Relaxed surfaces of CsTe4Zr12Ge12Sb8 (I4/mmm)

Miller indices refer to the conventional cell with roughly a = 3.8 Å, c = 111.6 Å. A slab's termination, or an adsorbate's site, needn't be the most stable one. Unless it was free, the lattice is the bulk crystal's, which may come from another functional.

A (001) slab (2 Cs, 24 Ge, 16 Sb, 8 Te and 24 Zr atoms), relaxed in r2SCAN+rVV10:
74
Lattice="5.3773 0 0 0 5.3773 0 0 0 73.001" pbc="T T F"
Cs 0 0 8.315
Te 2.689 0 10.985
Te 0 2.689 10.985
Zr 2.689 2.689 12.333
Zr 0 0 12.373
Ge 1.347 1.347 14.475
Ge 4.03 1.347 14.475
Ge 1.347 4.03 14.475
Ge 4.03 4.03 14.475
Zr 2.689 0 16.62
Zr 0 2.689 16.62
Sb 0 0 17.843
Sb 2.689 2.689 17.844
Sb 2.689 0 19.76
Sb 0 2.689 19.76
Zr 0 0 20.965
Zr 2.689 2.689 20.965
Ge 1.344 1.344 23.129
Ge 4.033 1.344 23.129
Ge 1.344 4.033 23.129
Ge 4.033 4.033 23.129
Zr 2.689 0 25.292
Zr 0 2.689 25.292
Sb 0 0 26.505
Sb 2.689 2.689 26.505
Sb 2.689 0 28.414
Sb 0 2.689 28.414
Zr 0 0 29.646
Zr 2.689 2.689 29.646
Ge 1.344 1.344 31.787
Ge 4.033 1.344 31.787
Ge 1.344 4.033 31.787
Ge 4.033 4.033 31.787
Zr 2.689 0 33.958
Zr 0 2.689 33.958
Te 0 0 35.175
Te 2.689 2.689 35.175
Te 2.689 0 37.826
Te 0 2.689 37.826
Zr 0 0 39.043
Zr 2.689 2.689 39.043
Ge 1.344 1.344 41.214
Ge 4.033 1.344 41.214
Ge 1.344 4.033 41.214
Ge 4.033 4.033 41.214
Zr 2.689 0 43.355
Zr 0 2.689 43.355
Sb 0 0 44.587
Sb 2.689 2.689 44.587
Sb 2.689 0 46.496
Sb 0 2.689 46.497
Zr 0 0 47.709
Zr 2.689 2.689 47.709
Ge 1.344 1.344 49.872
Ge 4.033 1.344 49.872
Ge 1.344 4.033 49.872
Ge 4.033 4.033 49.872
Zr 2.689 0 52.036
Zr 0 2.689 52.036
Sb 0 0 53.241
Sb 2.689 2.689 53.241
Sb 2.689 0 55.158
Sb 0 2.689 55.158
Zr 0 0 56.381
Zr 2.689 2.689 56.381
Ge 1.347 1.341 58.526
Ge 4.03 1.341 58.526
Ge 1.347 4.036 58.526
Ge 4.03 4.036 58.526
Zr 0 2.689 60.628
Zr 2.689 0 60.668
Te 0 0 62.017
Te 2.689 2.689 62.016
Cs 0 2.689 64.686

A (1 0 15) slab (4 Cs, 48 Ge, 32 Sb, 16 Te and 48 Zr atoms), relaxed in r2SCAN+rVV10:
148
Lattice="3.8023 0 0 -1.9012 63.397 0 0 0 31.4707" pbc="T T F"
Sb 0 9.172 8.379
Ge 0 4.959 8.545
Sb 0 18.696 8.891
Te 0 28.074 9.027
Ge 0 14.51 9.076
Zr 0 2.394 9.422
Zr 1.901 7.044 9.45
Ge 0 24.089 9.497
Zr 0 11.848 9.793
Sb 0 37.584 9.938
Zr 1.901 16.549 9.976
Ge 0 33.354 10.041
Te 1.901 0.226 10.098
Ge 1.901 4.297 10.17
Zr 0 21.407 10.266
Zr 1.901 26.213 10.37
Cs 1.901 59.96 10.359
Sb 0 47.198 10.527
Ge 0 42.966 10.643
Ge 1.901 13.771 10.676
Sb 1.901 9.833 10.765
Zr 0 30.695 10.828
Zr 1.901 35.426 11.01
Ge 1.901 23.352 11.108
Te 0 56.569 11.198
Sb 1.901 19.378 11.259
Zr 0 40.285 11.35
Ge 0 52.577 11.305
Zr 1.901 45.017 11.571
Sb 0 7.18 11.679
Ge 1.901 32.659 11.661
Te 1.901 28.847 11.931
Ge 0 3.341 11.963
Zr 0 49.877 11.999
Sb 0 16.691 12.203
Ge 1.901 42.218 12.238
Sb 1.901 38.253 12.312
Zr 1.901 54.559 12.29
Zr 0 0.565 12.491
Ge 0 12.818 12.457
Te 0 26.165 12.628
Zr 1.901 5.268 12.89
Ge 0 22.316 12.916
Sb 1.901 47.831 12.908
Ge 1.901 51.798 12.92
Zr 0 10.018 13.111
Sb 0 35.603 13.239
Zr 1.901 14.766 13.41
Te 0 61.783 13.449
Ge 1.901 2.438 13.54
Ge 0 31.74 13.491
Zr 0 19.523 13.609
Sb 0 45.14 13.794
Zr 1.901 24.261 13.864
Ge 0 41.247 14.012
Cs 1.901 58.292 14.002
Ge 1.901 11.951 14.101
Zr 0 28.971 14.196
Sb 1.901 8.064 14.254
Zr 1.901 33.675 14.433
Ge 1.901 21.446 14.553
Te 0 54.782 14.585
Zr 0 38.441 14.665
Ge 0 50.815 14.651
Sb 1.901 17.559 14.776
Zr 1.901 43.194 14.974
Sb 0 5.433 15.133
Ge 0 1.518 15.21
Ge 1.901 30.907 15.168
Zr 0 47.984 15.25
Te 1.901 27.077 15.368
Sb 0 14.946 15.659
Ge 1.901 40.373 15.652
Zr 1.901 52.663 15.688
Ge 0 11.051 15.818
Sb 1.901 36.478 15.812
Zr 1.901 62.159 15.783
Te 0 24.347 16.103
Zr 1.901 3.44 16.22
Ge 0 20.518 16.303
Sb 1.901 45.991 16.338
Ge 1.901 49.906 16.26
Zr 0 8.231 16.497
Sb 0 33.866 16.695
Ge 1.901 0.609 16.82
Zr 1.901 12.984 16.806
Ge 0 29.979 16.918
Te 0 60.039 16.886
Zr 0 17.75 17.038
Sb 0 43.361 17.217
Zr 1.901 22.453 17.275
Ge 0 39.473 17.37
Ge 1.901 10.178 17.459
Cs 1.901 56.53 17.469
Zr 0 27.164 17.606
Sb 1.901 6.285 17.677
Zr 1.901 31.902 17.862
Ge 0 48.986 17.931
Ge 1.901 19.685 17.98
Te 0 53.038 18.022
Zr 0 36.658 18.06
Sb 1.901 15.821 18.232
Zr 1.901 41.406 18.359
Sb 0 3.594 18.562
Ge 1.901 29.108 18.555
Zr 0 46.157 18.581
Ge 1.901 63.024 18.551
Te 1.901 25.26 18.842
Ge 1.901 38.606 19.014
Zr 1.901 50.859 18.98
Ge 0 9.207 19.233
Sb 0 13.171 19.159
Zr 1.901 60.263 19.181
Sb 1.901 34.733 19.268
Zr 1.901 1.548 19.472
Te 0 22.578 19.54
Ge 1.901 48.083 19.508
Ge 0 18.766 19.81
Sb 1.901 44.245 19.792
Zr 0 6.408 19.9
Zr 1.901 11.139 20.121
Sb 0 32.047 20.212
Ge 0 62.244 20.165
Te 0 58.252 20.273
Ge 0 28.073 20.363
Zr 0 15.998 20.461
Zr 1.901 20.729 20.643
Sb 0 41.591 20.706
Ge 1.901 8.459 20.827
Ge 0 37.654 20.795
Sb 1.901 4.227 20.944
Zr 0 25.211 21.1
Cs 1.901 54.862 21.112
Zr 1.901 30.017 21.205
Ge 0 47.127 21.301
Ge 1.901 18.07 21.43
Te 0 51.198 21.373
Sb 1.901 13.84 21.533
Zr 0 34.875 21.495
Zr 1.901 39.576 21.678
Ge 1.901 27.335 21.973
Zr 0 44.38 22.021
Zr 1.901 49.031 22.049
Te 1.901 23.351 22.444
Ge 1.901 36.914 22.395
Sb 1.901 32.729 22.58
Ge 1.901 46.465 22.926
Sb 1.901 42.252 23.091

A (112) slab (4 Cs, 48 Ge, 32 Sb, 16 Te and 48 Zr atoms), relaxed in r2SCAN+rVV10 with the first 57 atoms held:
148
Lattice="5.3773 0 0 0 56.6848 0 0 0 26.9458" pbc="T T F"
Zr 0 8.293 11.499
Sb 2.689 9.511 11.556
Sb 0 11.421 11.647
Zr 2.689 12.633 11.705
Ge 1.344 41.57 11.733
Ge 4.033 41.57 11.733
Zr 0 16.958 11.91
Sb 2.689 18.173 11.968
Sb 0 20.083 12.059
Zr 2.689 21.31 12.117
Ge 1.344 50.222 12.144
Ge 4.033 50.222 12.144
Zr 0 25.62 12.321
Te 2.689 26.834 12.379
Te 0 29.468 12.504
Zr 2.689 30.682 12.562
Ge 1.344 6.081 12.739
Ge 4.033 6.081 12.739
Zr 0 34.992 12.766
Sb 2.689 36.219 12.825
Sb 0 38.129 12.915
Zr 2.689 39.344 12.973
Ge 1.344 14.733 13.15
Ge 4.033 14.733 13.15
Zr 0 43.67 13.179
Sb 2.689 44.882 13.236
Sb 0 46.792 13.327
Zr 2.689 48.01 13.385
Ge 1.344 23.387 13.561
Ge 4.033 23.387 13.561
Zr 0 52.265 13.587
Te 2.689 53.655 13.653
Cs 0 56.43 13.784
Te 2.689 2.519 13.916
Zr 0 3.909 13.982
Ge 1.344 32.788 14.008
Ge 4.033 32.788 14.008
Zr 2.689 8.165 14.184
Sb 0 9.383 14.242
Sb 2.689 11.293 14.333
Zr 0 12.505 14.39
Ge 1.344 41.442 14.419
Ge 4.033 41.442 14.419
Zr 2.689 16.831 14.596
Sb 0 18.046 14.653
Sb 2.689 19.955 14.744
Zr 0 21.182 14.802
Ge 1.344 50.094 14.829
Ge 4.033 50.094 14.829
Zr 2.689 25.492 15.007
Te 0 26.706 15.065
Te 2.689 29.341 15.19
Zr 0 30.555 15.247
Ge 1.344 5.953 15.425
Ge 4.033 5.953 15.425
Zr 2.689 34.865 15.452
Sb 0 36.092 15.51
Cs 0 56.666 7.358
Te 2.689 53.565 7.984
Te 2.689 3.057 8.259
Ge 1.35 23.58 8.406
Ge 4.027 23.58 8.406
Zr 0 52.45 8.602
Sb 0 9.449 8.674
Sb 2.689 11.739 8.793
Sb 2.689 20.826 8.843
Ge 1.341 33.042 8.83
Ge 4.036 33.042 8.83
Zr 0 4.152 8.946
Zr 2.689 8.468 8.962
Sb 0 18.162 9.078
Zr 0 12.696 9.167
Ge 1.344 41.71 9.211
Ge 4.033 41.71 9.211
Zr 2.689 17.07 9.404
Zr 0 21.38 9.515
Te 0 26.801 9.519
Sb 0 35.701 9.459
Ge 1.322 50.277 9.515
Ge 4.055 50.277 9.515
Zr 2.689 25.659 9.717
Te 2.689 29.752 9.661
Ge 1.326 6.231 9.999
Ge 4.051 6.231 9.999
Zr 0 30.864 9.968
Sb 0 44.479 10.056
Zr 2.689 35.116 10.181
Sb 2.689 38.287 10.165
Zr 0 39.498 10.333
Ge 1.346 14.843 10.467
Ge 4.032 14.843 10.467
Zr 2.689 43.795 10.562
Sb 2.689 46.984 10.58
Cs 2.689 56.577 10.68
Zr 0 48.106 10.783
Zr 2.689 52.402 10.913
Ge 1.341 23.505 10.959
Ge 4.036 23.505 10.959
Te 0 53.868 11.021
Te 0 2.584 11.274
Zr 2.689 4.019 11.316
Ge 1.343 32.905 11.4
Ge 4.035 32.905 11.4
Sb 2.689 38.017 15.586
Zr 0 39.185 15.643
Ge 1.355 14.59 15.76
Ge 4.022 14.59 15.76
Zr 2.689 43.582 15.881
Sb 0 44.778 15.863
Sb 2.689 46.679 15.971
Zr 0 47.849 16.132
Zr 2.689 52.102 16.205
Ge 1.359 23.251 16.259
Ge 4.018 23.251 16.259
Te 0 53.516 16.403
Zr 2.689 3.862 16.629
Te 0 2.433 16.699
Ge 1.335 32.685 16.719
Ge 4.042 32.685 16.719
Zr 0 8.077 16.822
Zr 2.689 12.423 17.026
Sb 0 11.233 17.108
Ge 1.342 41.315 17.088
Ge 4.035 41.315 17.088
Zr 0 16.742 17.213
Zr 2.689 21.031 17.319
Cs 2.689 56.28 17.31
Zr 0 25.317 17.436
Ge 1.382 49.984 17.44
Ge 3.995 49.984 17.44
Sb 2.689 8.613 17.503
Sb 0 19.982 17.64
Zr 2.689 30.505 17.681
Sb 2.689 17.379 17.767
Ge 1.351 5.89 17.967
Ge 4.026 5.89 17.967
Zr 0 34.808 18.003
Te 2.689 26.186 18.064
Te 0 29.572 18.219
Zr 2.689 39.046 18.182
Ge 1.347 14.534 18.283
Ge 4.03 14.534 18.283
Zr 0 43.509 18.339
Sb 2.689 35.784 18.357
Sb 0 38.031 18.448
Zr 2.689 47.633 18.556
Sb 2.689 44.346 18.835
Sb 0 46.825 19.016

A (001) slab (1 Cs, 12 Ge, 8 Sb, 4 Te and 12 Zr atoms), relaxed in r2SCAN+rVV10:
37
Lattice="3.8023 0 0 0 3.8023 0 0 0 70.3638" pbc="T T F"
Te 0 0 8.105
Zr 1.901 1.901 9.388
Ge 1.901 0 11.553
Ge 0 1.901 11.553
Zr 0 0 13.702
Sb 1.901 1.901 14.93
Sb 0 0 16.84
Zr 1.901 1.901 18.058
Ge 1.901 0 20.224
Ge 0 1.901 20.224
Zr 0 0 22.394
Sb 1.901 1.901 23.61
Sb 0 0 25.52
Zr 1.901 1.901 26.741
Ge 1.901 0 28.891
Ge 0 1.901 28.891
Zr 0 0 31.003
Te 1.901 1.901 32.396
Cs 0 0 35.182
Te 1.901 1.901 37.968
Zr 0 0 39.361
Ge 1.901 0 41.473
Ge 0 1.901 41.473
Zr 1.901 1.901 43.623
Sb 0 0 44.844
Sb 1.901 1.901 46.754
Zr 0 0 47.97
Ge 1.901 0 50.14
Ge 0 1.901 50.14
Zr 1.901 1.901 52.306
Sb 0 0 53.524
Sb 1.901 1.901 55.434
Zr 0 0 56.661
Ge 1.901 0 58.81
Ge 0 1.901 58.81
Zr 1.901 1.901 60.975
Te 0 0 62.259

A (1 1 12) slab (4 Cs, 48 Ge, 32 Sb, 16 Te and 48 Zr atoms), relaxed in r2SCAN+rVV10 with the first 66 atoms held:
148
Lattice="5.3773 0 0 2.6886 58.8743 0 0 0 26.422" pbc="T T F"
Zr 2.689 17.423 11.224
Sb 5.377 37.442 11.336
Zr 5.377 8.347 11.434
Sb 2.689 28.365 11.546
Ge 4.033 42.89 11.491
Ge 6.722 42.89 11.491
Te 5.377 18.592 11.557
Zr 5.377 58.141 11.642
Ge 4.033 33.823 11.703
Ge 6.722 33.823 11.703
Sb 2.689 9.517 11.767
Ge 1.344 14.966 11.922
Ge 4.033 14.966 11.922
Ge 1.344 24.754 11.915
Ge 4.033 24.754 11.915
Sb 2.689 39.281 11.86
Cs 5.377 49.297 11.918
Sb 5.377 0.439 11.976
Ge 1.344 5.897 12.133
Ge 4.033 5.897 12.133
Sb 5.377 30.203 12.069
Zr 5.377 40.454 12.194
Sb 5.377 11.355 12.291
Te 2.689 21.128 12.279
Ge 4.033 55.704 12.346
Ge 6.722 55.704 12.346
Zr 2.689 31.373 12.403
Sb 2.689 2.278 12.5
Zr 2.689 12.536 12.627
Zr 5.377 22.297 12.612
Te 2.689 51.969 12.679
Zr 5.377 3.445 12.833
Zr 5.377 53.307 13.06
Zr 2.689 44.551 13.361
Zr 5.377 35.538 13.589
Te 5.377 45.889 13.743
Zr 5.377 16.686 13.81
Zr 2.689 26.447 13.795
Sb 2.689 36.705 13.922
Zr 2.689 7.61 14.019
Te 2.689 17.855 14.143
Sb 5.377 27.628 14.131
Ge 4.033 42.154 14.076
Ge 6.722 42.154 14.076
Zr 2.689 57.404 14.228
Ge 4.033 33.086 14.289
Ge 6.722 33.086 14.289
Sb 5.377 8.78 14.353
Sb 5.377 38.544 14.446
Ge 1.344 14.229 14.507
Ge 4.033 14.229 14.507
Ge 1.344 24.018 14.5
Ge 4.033 24.018 14.5
Cs 2.689 48.56 14.504
Sb 5.377 58.577 14.562
Ge 1.344 5.16 14.719
Ge 4.033 5.16 14.719
Sb 2.689 29.467 14.655
Zr 2.689 39.717 14.78
Sb 2.689 10.618 14.876
Te 5.377 20.392 14.865
Ge 4.033 54.967 14.931
Ge 6.722 54.967 14.931
Zr 5.377 30.637 14.988
Sb 5.377 1.542 15.086
Zr 2.689 21.56 15.198
Te 5.377 47.049 8.206
Sb 2.689 37.966 8.44
Te 2.689 18.93 8.517
Zr 2.689 45.844 8.538
Cs 2.689 50.173 8.511
Zr 5.377 36.976 8.599
Sb 5.377 28.919 8.705
Zr 2.689 27.891 8.802
Zr 5.377 17.964 8.887
Ge 4.023 43.527 8.943
Ge 6.731 43.527 8.943
Sb 2.689 0.874 9.043
Zr 2.689 9.022 9.019
Sb 5.377 10.086 8.982
Ge 4.067 34.473 9.195
Ge 6.688 34.473 9.195
Sb 5.377 40.168 9.215
Zr 2.689 58.851 9.258
Ge 1.363 15.596 9.401
Ge 4.014 15.596 9.401
Ge 1.374 25.424 9.411
Ge 4.003 25.424 9.411
Sb 2.689 31.089 9.424
Ge 1.381 6.551 9.627
Ge 3.996 6.551 9.627
Sb 2.689 12.245 9.65
Te 5.377 21.918 9.592
Zr 2.689 41.108 9.666
Sb 5.377 3.18 9.842
Ge 4.001 56.365 9.83
Ge 6.754 56.365 9.83
Zr 5.377 32.055 9.865
Te 5.377 52.685 10.023
Zr 5.377 13.187 10.102
Zr 2.689 23.02 10.108
Zr 2.689 4.126 10.292
Zr 2.689 54.033 10.56
Zr 5.377 45.284 10.785
Zr 2.689 36.3 10.952
Zr 5.377 27.222 11.181
Te 2.689 46.679 11.221
Zr 5.377 11.761 15.241
Te 5.377 51.179 15.201
Zr 2.689 2.683 15.47
Zr 2.689 52.574 15.636
Zr 5.377 43.824 15.862
Zr 2.689 34.858 16.13
Zr 2.689 15.963 16.314
Zr 5.377 25.796 16.32
Te 2.689 45.172 16.399
Zr 5.377 6.929 16.557
Sb 5.377 35.803 16.58
Ge 4.065 41.492 16.592
Ge 6.69 41.492 16.592
Te 5.377 17.065 16.83
Sb 2.689 26.738 16.772
Ge 3.996 32.433 16.795
Ge 6.758 32.433 16.795
Zr 5.377 56.75 16.756
Sb 2.689 7.894 16.998
Ge 1.374 13.56 17.011
Ge 4.003 13.56 17.011
Ge 1.363 23.387 17.021
Ge 4.014 23.387 17.021
Ge 1.31 4.51 17.227
Ge 4.067 4.51 17.227
Zr 5.377 39.007 17.164
Sb 2.689 57.69 17.207
Sb 5.377 28.897 17.44
Zr 2.689 29.961 17.403
Sb 2.689 38.109 17.379
Zr 5.377 21.019 17.535
Ge 4.043 54.33 17.479
Ge 6.712 54.33 17.479
Zr 2.689 11.093 17.62
Sb 5.377 10.065 17.717
Zr 5.377 2.008 17.823
Te 2.689 20.053 17.905
Cs 5.377 47.685 17.911
Zr 5.377 52.014 17.884
Sb 2.689 1.018 17.982
Te 2.689 50.809 18.216

A (114) slab (4 Cs, 48 Ge, 32 Sb, 16 Te and 48 Zr atoms), relaxed in r2SCAN+rVV10 with the first 53 atoms held:
148
Lattice="5.3773 0 0 2.6886 56.8758 0 0 0 26.833" pbc="T T F"
Te 5.377 1.494 11.523
Zr 5.377 29.69 11.5
Zr 2.689 2.88 11.655
Zr 2.689 33.985 11.908
Sb 5.377 35.208 12.024
Ge 4.033 49.227 12.005
Ge 6.722 49.227 12.005
Zr 5.377 7.121 12.058
Sb 2.689 8.335 12.173
Ge 1.344 22.355 12.154
Ge 4.033 22.355 12.154
Sb 2.689 37.111 12.205
Zr 5.377 38.322 12.32
Sb 5.377 10.238 12.354
Zr 2.689 11.446 12.469
Zr 2.689 42.633 12.73
Sb 5.377 43.841 12.844
Zr 5.377 15.758 12.878
Sb 2.689 16.969 12.993
Ge 4.033 31.725 13.044
Ge 6.722 31.725 13.044
Sb 2.689 45.745 13.025
Zr 5.377 46.959 13.14
Ge 1.344 4.853 13.193
Ge 4.033 4.853 13.193
Sb 5.377 18.872 13.174
Zr 2.689 20.094 13.29
Zr 2.689 51.2 13.543
Zr 5.377 24.39 13.698
Te 5.377 52.585 13.675
Te 2.689 25.6 13.813
Ge 4.033 40.35 13.863
Ge 6.722 40.35 13.863
Cs 2.689 55.351 13.937
Ge 1.344 13.476 14.012
Ge 4.033 13.476 14.012
Te 5.377 28.225 14.062
Te 2.689 1.24 14.2
Zr 2.689 29.435 14.177
Zr 5.377 2.625 14.332
Zr 5.377 33.731 14.585
Zr 2.689 6.867 14.734
Sb 2.689 34.954 14.701
Ge 4.033 48.973 14.682
Ge 6.722 48.973 14.682
Sb 5.377 8.081 14.85
Ge 1.344 22.101 14.831
Ge 4.033 22.101 14.831
Sb 5.377 36.857 14.882
Sb 2.689 9.984 15.03
Zr 2.689 38.068 14.997
Zr 5.377 11.192 15.145
Zr 5.377 42.379 15.406
Cs 2.689 55.897 7.521
Te 5.377 52.774 8.012
Te 2.689 25.687 8.106
Te 5.377 29.131 8.418
Te 2.689 2.07 8.545
Zr 2.689 51.622 8.574
Zr 5.377 24.78 8.66
Ge 4.048 40.806 8.746
Ge 6.706 40.806 8.746
Ge 1.36 13.93 8.892
Ge 4.017 13.93 8.892
Zr 2.689 29.955 9.11
Sb 2.689 35.276 9.156
Zr 5.377 3.142 9.266
Sb 5.377 8.404 9.301
Zr 5.377 34.257 9.375
Ge 4.008 49.408 9.381
Ge 6.746 49.408 9.381
Zr 2.689 7.4 9.52
Sb 5.377 16.584 9.549
Sb 5.377 37.429 9.457
Sb 2.689 43.48 9.461
Sb 2.689 10.567 9.596
Ge 1.335 22.522 9.56
Ge 4.042 22.522 9.56
Zr 2.689 38.55 9.641
Zr 5.377 11.673 9.794
Zr 5.377 42.861 10.129
Zr 2.689 15.98 10.286
Sb 5.377 46.023 10.295
Ge 4.042 31.988 10.357
Ge 6.713 31.988 10.357
Ge 1.326 5.14 10.457
Ge 4.051 5.14 10.457
Sb 2.689 19.114 10.469
Zr 2.689 47.179 10.551
Zr 5.377 20.304 10.692
Cs 5.377 55.666 10.846
Zr 5.377 51.466 10.878
Zr 2.689 24.633 11.018
Te 2.689 52.926 11.057
Te 5.377 25.951 11.156
Ge 4.026 40.571 11.268
Ge 6.728 40.571 11.268
Ge 1.337 13.697 11.415
Ge 4.041 13.697 11.415
Te 2.689 28.391 11.382
Sb 2.689 43.595 15.455
Zr 2.689 15.561 15.561
Sb 5.377 16.755 15.597
Ge 4.031 31.484 15.641
Ge 6.724 31.484 15.641
Sb 5.377 45.5 15.656
Ge 1.338 4.629 15.787
Ge 4.04 4.629 15.787
Sb 2.689 18.67 15.8
Zr 2.689 46.662 15.866
Zr 5.377 19.816 15.984
Zr 5.377 50.91 16.153
Zr 2.689 24.123 16.289
Te 2.689 52.315 16.417
Te 5.377 25.248 16.612
Ge 4.038 40.114 16.574
Ge 6.716 40.114 16.574
Ge 1.346 13.268 16.712
Ge 4.031 13.268 16.712
Zr 5.377 29.264 16.77
Zr 2.689 2.493 16.946
Te 2.689 28.126 16.922
Te 5.377 1.057 16.978
Zr 2.689 33.527 17.177
Ge 4.068 48.731 17.288
Ge 6.687 48.731 17.288
Zr 5.377 6.704 17.36
Ge 1.369 21.879 17.447
Ge 4.008 21.879 17.447
Cs 5.377 55.057 17.445
Zr 5.377 37.834 17.499
Zr 2.689 10.991 17.637
Sb 2.689 36.716 17.76
Sb 5.377 9.88 17.916
Sb 5.377 34.043 17.875
Zr 2.689 42.236 17.892
Sb 2.689 7.211 18.015
Zr 5.377 15.381 18.024
Ge 4.039 31.276 18.194
Ge 6.715 31.276 18.194
Ge 1.356 4.462 18.334
Ge 4.021 4.462 18.334
Zr 5.377 46.325 18.285
Zr 2.689 19.464 18.435
Sb 5.377 43.043 18.408
Sb 2.689 16.247 18.563
Sb 2.689 45.535 18.727
Sb 5.377 18.844 18.907

A (112) slab (4 Cs, 48 Ge, 32 Sb, 16 Te and 48 Zr atoms), relaxed in r2SCAN+rVV10 with the first 59 atoms held:
148
Lattice="5.3773 0 0 0 56.6848 0 0 0 27.5689" pbc="T T F"
Zr 2.689 12.633 11.705
Ge 1.344 41.57 11.733
Ge 4.033 41.57 11.733
Zr 0 16.958 11.91
Sb 2.689 18.173 11.968
Sb 0 20.083 12.059
Zr 2.689 21.31 12.117
Ge 1.344 50.222 12.144
Ge 4.033 50.222 12.144
Zr 0 25.62 12.321
Te 2.689 26.834 12.379
Te 0 29.468 12.504
Zr 2.689 30.682 12.562
Ge 1.344 6.081 12.739
Ge 4.033 6.081 12.739
Zr 0 34.992 12.766
Sb 2.689 36.219 12.825
Sb 0 38.129 12.915
Zr 2.689 39.344 12.973
Ge 1.344 14.733 13.15
Ge 4.033 14.733 13.15
Zr 0 43.67 13.179
Sb 2.689 44.882 13.236
Sb 0 46.792 13.327
Zr 2.689 48.01 13.385
Ge 1.344 23.387 13.561
Ge 4.033 23.387 13.561
Zr 0 52.265 13.587
Te 2.689 53.655 13.653
Cs 0 56.43 13.784
Te 2.689 2.519 13.916
Zr 0 3.909 13.982
Ge 1.344 32.788 14.008
Ge 4.033 32.788 14.008
Zr 2.689 8.165 14.184
Sb 0 9.383 14.242
Sb 2.689 11.293 14.333
Zr 0 12.505 14.39
Ge 1.344 41.442 14.419
Ge 4.033 41.442 14.419
Zr 2.689 16.831 14.596
Sb 0 18.046 14.653
Sb 2.689 19.955 14.744
Zr 0 21.182 14.802
Ge 1.344 50.094 14.829
Ge 4.033 50.094 14.829
Zr 2.689 25.492 15.007
Te 0 26.706 15.065
Te 2.689 29.341 15.19
Zr 0 30.555 15.247
Ge 1.344 5.953 15.425
Ge 4.033 5.953 15.425
Zr 2.689 34.865 15.452
Sb 0 36.092 15.51
Sb 2.689 38.001 15.601
Zr 0 39.216 15.659
Ge 1.344 14.605 15.836
Ge 4.033 14.605 15.836
Zr 2.689 43.542 15.864
Ge 1.35 23.577 8.395
Ge 4.028 23.577 8.395
Sb 0 9.326 8.542
Sb 2.689 11.815 8.744
Sb 2.689 20.824 8.861
Zr 2.689 8.555 9.015
Sb 0 18.17 9.084
Zr 0 12.663 9.21
Ge 1.356 41.657 9.222
Ge 4.021 41.657 9.222
Zr 2.689 17.071 9.402
Zr 0 21.386 9.517
Te 0 26.814 9.522
Te 2.689 29.999 9.507
Ge 1.35 50.275 9.602
Ge 4.027 50.275 9.602
Zr 2.689 25.651 9.716
Sb 0 36.159 9.948
Ge 1.379 6.198 10.124
Ge 3.998 6.198 10.124
Zr 0 30.852 10.134
Sb 2.689 38.484 10.063
Sb 2.689 47.543 10.093
Zr 2.689 35.16 10.234
Zr 0 39.454 10.307
Cs 2.689 56.581 10.254
Ge 1.35 14.838 10.441
Ge 4.027 14.838 10.441
Sb 0 44.874 10.406
Zr 2.689 43.755 10.542
Zr 0 48.091 10.753
Zr 2.689 52.308 10.937
Te 0 53.738 10.868
Ge 1.342 23.501 10.954
Ge 4.035 23.501 10.954
Te 0 2.665 11.163
Ge 1.358 32.929 11.311
Ge 4.019 32.929 11.311
Zr 2.689 4.078 11.361
Zr 0 8.333 11.45
Sb 2.689 9.5 11.602
Sb 0 11.417 11.711
Sb 0 44.714 15.894
Sb 2.689 46.641 15.97
Zr 0 47.829 16.05
Ge 1.353 23.244 16.258
Ge 4.024 23.244 16.258
Zr 2.689 52.144 16.254
Te 0 53.581 16.3
Te 0 2.305 16.547
Ge 1.343 32.671 16.614
Ge 4.034 32.671 16.614
Zr 2.689 3.772 16.66
Zr 0 8.071 16.781
Cs 2.689 56.275 16.89
Sb 2.689 9.273 16.979
Zr 2.689 12.365 17.013
Ge 1.344 41.328 17.086
Ge 4.034 41.328 17.086
Zr 0 16.728 17.292
Sb 2.689 17.886 17.397
Zr 2.689 21.029 17.351
Zr 0 25.324 17.434
Sb 0 20.006 17.604
Ge 1.325 49.914 17.552
Ge 4.052 49.914 17.552
Zr 2.689 30.523 17.854
Sb 0 11.892 17.974
Te 0 29.357 18.047
Zr 0 34.792 18.05
Ge 1.317 5.9 18.053
Ge 4.06 5.9 18.053
Te 2.689 26.173 18.065
Zr 2.689 39.107 18.16
Ge 1.364 14.518 18.367
Ge 4.013 14.518 18.367
Zr 0 43.476 18.391
Sb 0 38.014 18.491
Zr 2.689 47.673 18.576
Zr 0 51.99 18.616
Sb 2.689 35.35 18.713
Sb 2.689 44.412 18.783
Sb 0 46.703 18.88
Zr 0 3.724 18.966
Ge 1.349 32.599 19.17
Ge 4.028 32.599 19.17
Te 2.689 53.089 19.309
Te 2.689 2.599 19.582
Cs 0 56.176 20.216
